Relaxed structures: Fm-3m Ag(110) on Pnma LaRhO3(100)

4 cells of Ag(110) on 1 of LaRhO3(100), with [1-10] along [001]; the film is strained by −3.5% and −4.5% in the plane and +4.8% along its normal. The learned potential PET-MAD placed the film on the substrate, for up to three pairs of terminations. DFT then relaxed up to 6 Å on each side of the interface, with the rest of the substrate held and the rest of the film rigid, and the same atoms of each slab alone.

The interface (Ag32La16O48Rh16), relaxed in r2SCAN+rVV10:
112
Lattice="5.5137 0 0 0 7.8813 0 0 0 48" pbc="T T F"
O 4.577 0.152 6.868
O 4.574 3.784 6.87
La 5.465 5.908 7.511
O 2.372 1.965 7.681
Rh 2.915 0.082 7.918
Rh 2.913 3.846 7.92
La 5.485 1.969 8.023
O 3.226 5.907 7.962
O 1.098 4.309 8.955
O 1.102 7.502 8.958
O 3.773 0.321 9.688
O 3.771 3.627 9.691
La 2.617 5.912 10.347
O 0.523 1.97 10.438
Rh 0.001 0.001 10.663
Rh 0.002 3.937 10.664
O 4.974 5.91 10.819
La 2.795 1.972 11.082
O 1.662 4.318 11.855
O 1.657 7.504 11.86
O 4.436 0.39 12.418
O 4.436 3.55 12.418
La 0.083 5.911 13.216
O 2.22 1.97 13.433
Rh 2.757 0 13.563
Rh 2.757 3.941 13.563
O 3.294 5.911 13.694
La 5.431 1.97 13.911
O 1.078 4.331 14.709
O 1.078 7.491 14.709
O 3.834 0.39 15.278
O 3.834 3.55 15.278
La 2.674 5.911 16.077
O 0.537 1.97 16.293
Rh 0 0 16.424
Rh 0 3.941 16.424
O 4.977 5.911 16.555
La 2.84 1.97 16.771
O 1.679 4.331 17.57
O 1.679 7.491 17.57
O 4.436 0.39 18.138
O 4.436 3.55 18.138
La 0.083 5.911 18.937
O 2.22 1.97 19.153
Rh 2.757 0 19.284
Rh 2.757 3.941 19.284
O 3.294 5.911 19.415
La 5.431 1.97 19.631
O 1.078 4.331 20.43
O 1.078 7.491 20.43
O 3.834 0.39 20.999
O 3.834 3.55 20.999
La 2.674 5.911 21.797
O 0.537 1.97 22.014
Rh 0 0 22.145
Rh 0 3.941 22.145
O 4.977 5.911 22.275
La 2.84 1.97 22.492
O 1.679 4.331 23.29
O 1.679 7.491 23.29
O 4.429 0.383 23.842
O 4.43 3.558 23.842
La 0.076 5.911 24.656
O 2.234 1.97 24.936
Rh 2.752 3.951 25.002
Rh 2.752 7.871 25.002
O 3.282 5.911 25.132
La 5.414 1.971 25.356
O 1.077 4.306 26.107
O 1.077 7.516 26.107
O 3.854 0.353 26.713
O 3.854 3.588 26.713
La 2.689 5.911 27.514
O 0.448 1.97 27.695
Rh 0.032 4.006 27.939
Rh 0.033 7.816 27.938
La 2.738 1.971 28.017
O 4.992 5.911 28.129
O 1.854 4.133 28.859
O 1.855 7.689 28.858
Ag 3.758 4.046 30.438
Ag 3.757 7.778 30.438
Ag 0.914 3.974 30.777
Ag 0.914 7.851 30.776
Ag 5.042 1.972 32.037
Ag 2.347 1.971 32.064
Ag 2.346 5.912 32.172
Ag 5.061 5.912 32.191
Ag 0.943 0.035 33.642
Ag 3.7 0.029 33.611
Ag 0.943 3.908 33.642
Ag 3.7 3.914 33.611
Ag 2.33 1.972 35.149
Ag 5.076 1.972 35.14
Ag 2.329 5.912 35.135
Ag 5.081 5.912 35.137
Ag 0.949 0.001 36.661
Ag 3.706 0.001 36.661
Ag 0.949 3.942 36.661
Ag 3.706 3.942 36.661
Ag 2.333 1.972 38.163
Ag 5.09 1.972 38.163
Ag 2.333 5.912 38.163
Ag 5.09 5.912 38.163
Ag 0.952 0.003 39.709
Ag 3.709 0.003 39.709
Ag 0.952 3.943 39.709
Ag 3.709 3.943 39.709
Ag 2.329 1.973 41.15
Ag 5.086 1.973 41.15
Ag 2.329 5.913 41.15
Ag 5.086 5.913 41.15

The strained slab of Fm-3m Ag(110) alone (Ag32), relaxed in r2SCAN+rVV10:
32
Lattice="5.5137 0 0 0 7.8813 0 0 0 24" pbc="T T F"
Ag 3.765 0.012 6.749
Ag 1.008 0.011 6.751
Ag 1.009 3.94 6.753
Ag 3.767 3.939 6.753
Ag 2.388 1.973 8.199
Ag 5.145 1.973 8.202
Ag 2.388 5.917 8.188
Ag 5.145 5.917 8.188
Ag 3.766 -0.001 9.743
Ag 1.009 3.947 9.741
Ag 3.765 3.947 9.741
Ag 1.01 7.88 9.744
Ag 2.387 1.972 11.243
Ag 5.144 1.973 11.243
Ag 2.386 5.912 11.246
Ag 5.142 5.911 11.245
Ag 1.006 0.001 12.761
Ag 3.763 0.001 12.761
Ag 1.006 3.941 12.761
Ag 3.763 3.941 12.761
Ag 2.39 1.971 14.264
Ag 5.146 1.971 14.264
Ag 2.39 5.911 14.264
Ag 5.146 5.911 14.264
Ag 1.008 0.002 15.809
Ag 3.765 0.002 15.809
Ag 1.008 3.942 15.809
Ag 3.765 3.942 15.809
Ag 2.385 1.972 17.25
Ag 5.142 1.972 17.25
Ag 2.385 5.913 17.25
Ag 5.142 5.913 17.25

The interface (Ag32La16O48Rh16), relaxed in r2SCAN+rVV10:
112
Lattice="5.5137 0 0 0 7.8813 0 0 0 48" pbc="T T F"
O 0.769 3.782 6.846
O 4.546 7.867 6.857
O 2.494 1.834 7.54
La 5.409 5.768 7.668
La 5.453 1.83 7.936
Rh 2.888 7.808 7.929
Rh 2.443 3.696 7.992
O 3.092 5.752 7.969
O 1.068 7.503 8.937
O 4.052 3.386 9.346
O 1.229 4.506 9.286
O 3.78 0.299 9.67
O 0.588 1.946 10.412
La 2.694 5.976 10.445
Rh 0.016 0.002 10.669
Rh 0.024 3.881 10.712
O 5.002 5.882 10.822
La 2.872 2.018 11.028
O 1.665 4.33 11.892
O 1.663 7.54 11.861
O 4.436 0.39 12.422
O 4.436 3.55 12.422
La 0.083 5.911 13.22
O 2.22 1.97 13.437
Rh 2.757 0 13.568
Rh 2.757 3.941 13.568
O 3.294 5.911 13.698
La 5.431 1.97 13.915
O 1.078 4.331 14.713
O 1.078 7.491 14.713
O 3.834 0.39 15.282
O 3.834 3.55 15.282
La 2.674 5.911 16.081
O 0.537 1.97 16.297
Rh 0 0 16.428
Rh 0 3.941 16.428
O 4.977 5.911 16.559
La 2.84 1.97 16.775
O 1.679 4.331 17.574
O 1.679 7.491 17.574
O 4.436 0.39 18.143
O 4.436 3.55 18.143
La 0.083 5.911 18.941
O 2.22 1.97 19.158
Rh 2.757 0 19.288
Rh 2.757 3.941 19.288
O 3.294 5.911 19.419
La 5.431 1.97 19.636
O 1.078 4.331 20.434
O 1.078 7.491 20.434
O 3.834 0.39 21.003
O 3.834 3.55 21.003
La 2.674 5.911 21.802
O 0.537 1.97 22.018
Rh 0 0 22.149
Rh 0 3.941 22.149
O 4.977 5.911 22.28
La 2.84 1.97 22.496
O 1.679 4.331 23.295
O 1.679 7.491 23.295
O 4.448 0.37 23.835
O 4.429 3.544 23.807
La 0.1 5.863 24.796
Rh 2.759 0.02 24.967
O 2.279 2.014 24.989
Rh 2.806 3.995 24.976
O 3.277 5.951 25.127
La 5.45 1.917 25.304
O 1.113 7.606 26.068
O 4.072 3.553 26.426
O 1.325 4.328 26.404
O 3.822 0.425 26.706
O 5.079 6.027 27.548
La 2.698 6.055 27.545
O 0.287 2.078 27.786
La 2.632 2.113 27.801
Rh 5.461 0.073 27.98
Rh 5.349 4.108 27.968
O 1.77 7.838 28.793
O 3.507 4.079 28.89
Ag 4.239 0.347 30.442
Ag 1.535 4.36 30.398
Ag 1.449 0.461 30.804
Ag 4.381 4.468 30.777
Ag 0.142 2.439 32.11
Ag 2.907 2.433 32.075
Ag 2.889 6.354 32.145
Ag 0.149 6.355 32.185
Ag 1.515 0.48 33.65
Ag 4.272 0.478 33.612
Ag 1.52 4.383 33.639
Ag 4.268 4.383 33.66
Ag 0.133 6.379 35.146
Ag 2.89 6.378 35.14
Ag 0.132 2.429 35.154
Ag 2.893 2.428 35.153
Ag 1.512 0.46 36.669
Ag 4.268 0.46 36.669
Ag 1.512 4.401 36.669
Ag 4.268 4.401 36.669
Ag 0.139 2.431 38.171
Ag 2.895 2.431 38.171
Ag 0.139 6.371 38.171
Ag 2.895 6.371 38.171
Ag 1.514 0.462 39.717
Ag 4.271 0.462 39.717
Ag 1.514 4.402 39.717
Ag 4.271 4.402 39.717
Ag 0.134 2.432 41.158
Ag 2.891 2.432 41.158
Ag 0.134 6.373 41.158
Ag 2.891 6.373 41.158
